Relaxed structures from a DFT study of these cases:
- a single Rh adatom on bare β-Si3N4(0001)
- a 2-atom Rh cluster on bare β-Si3N4(0001)
- a 3-atom Rh cluster on bare β-Si3N4(0001)
- a 4-atom Rh cluster on bare β-Si3N4(0001)
- a 5-atom Rh cluster on bare β-Si3N4(0001)
- a 6-atom Rh cluster on bare β-Si3N4(0001)

They can include metastable forms and reference structures, such as a clean host or a free molecule. Learned potentials proposed many of the starting structures, and made any amorphous part.

A slab (H18N60Rh6Si45, net moment 2 μB), relaxed in rev-vdW-DF2 with the first 60 atoms held:
129
Lattice="13.1581 0 0 -6.5791 11.3953 0 0 0 25.8" pbc="T T F"
H 10.907 0.976 2
H 6.859 1.36 2
H 1.971 1.461 2
H 4.328 4.775 2
H 0.28 5.159 2
H 8.55 5.26 2
H -2.251 8.573 2
H 6.859 8.957 2
H 1.971 9.058 2
H 4.547 1.866 2.36
H -0.658 2.726 2.36
H 9.269 3.005 2.36
H -2.032 5.664 2.36
H 5.922 6.525 2.36
H 2.69 6.803 2.36
H 4.547 9.463 2.36
H -0.657 10.323 2.36
H -3.889 10.601 2.36
N 8.772 0 3.197
Si 10.487 0.212 3.197
Si 7.731 1.379 3.197
Si 1.52 2.207 3.197
N -0.204 2.392 3.197
N 4.609 2.426 3.197
N 8.752 2.779 3.197
N 2.193 3.798 3.197
Si 3.908 4.011 3.197
Si 1.152 5.177 3.197
Si 8.099 6.006 3.197
N -1.97 6.225 3.197
N 6.376 6.19 3.197
N 2.173 6.577 3.197
N -4.386 7.597 3.197
Si -2.672 7.809 3.197
Si 7.731 8.975 3.197
Si 1.52 9.804 3.197
N -0.204 9.989 3.197
N 4.609 10.023 3.197
N -4.406 10.375 3.197
N 4.386 0 4.649
N 10.985 1.02 4.649
N 1.97 1.372 4.649
N 6.782 1.406 4.649
Si 5.059 1.591 4.649
Si -1.152 2.42 4.649
Si 9.251 3.586 4.649
N -2.193 3.798 4.649
N 4.406 4.818 4.649
N 0.203 5.205 4.649
N 8.549 5.171 4.649
Si -1.52 5.39 4.649
Si 5.427 6.218 4.649
Si 2.672 7.384 4.649
N 4.386 7.597 4.649
N -2.173 8.617 4.649
N 1.97 8.969 4.649
N 6.782 9.003 4.649
Si 5.059 9.188 4.649
Si -1.152 10.017 4.649
Si -3.908 11.183 4.649
N 8.749 0.002 6.139
Si 10.477 0.205 6.077
Si 7.725 1.417 6.128
Si 1.499 2.252 6.061
N -0.225 2.364 6.112
N 4.628 2.408 6.119
N 8.761 2.804 6.115
N 2.189 3.843 6.103
Si 3.917 3.997 6.12
Si 1.159 5.23 6.099
Si 8.065 5.989 6.108
N -1.907 6.205 6.141
N 6.336 6.178 6.134
N 2.156 6.657 6.15
N 8.783 7.571 6.122
Si -2.658 7.767 6.085
Si 7.738 8.953 6.11
Si 1.503 9.798 6.095
N -0.227 9.908 6.129
N 4.649 10.029 6.133
N -4.426 10.376 6.087
N 2.081 1.475 7.449
N 10.834 1.107 7.524
N 8.576 5.195 7.549
Si -3.905 11.262 7.484
N -2.182 11.316 7.514
N 6.799 1.439 7.608
Si 5.059 1.507 7.568
Si 9.307 3.601 7.586
N -2.129 3.771 7.641
N 4.369 4.762 7.609
N 0.247 5.125 7.604
Si 5.386 6.193 7.637
N -2.264 8.577 7.599
N 6.841 8.891 7.589
N 2.056 9.089 7.616
Si -1.161 9.935 7.645
Si -1.099 2.364 7.654
Si -1.486 5.364 7.67
Si 2.662 7.428 7.699
N 4.397 7.634 7.69
Si 5.127 9.22 7.653
Si 10.388 0.1 8.807
Si 1.45 5.198 8.831
Si -2.822 7.54 8.834
Si 1.324 10.039 8.844
N -0.151 2.058 9.04
Si 1.541 2.122 9.008
N 4.881 10.251 9.047
N -4.472 10.573 8.986
N 4.369 2.136 9.093
N 8.831 2.819 9.052
Si 8.061 5.905 9.081
N 6.346 6.031 9.069
N -2.102 6.098 9.1
N 2.181 6.616 9.091
Si 7.7 9.075 9.121
N -0.274 10.004 9.085
Si 7.619 1.601 9.194
Si 4.05 3.928 9.157
N 8.743 0.075 9.331
N 2.238 3.761 9.315
N 8.702 7.611 9.337
Rh -6.29 11.177 9.591
Rh 3.025 0.689 10.045
Rh 6.053 4.495 10.316
Rh 9.031 4.283 10.383
Rh 5.761 1.927 10.498
Rh 7.421 3.12 11.856
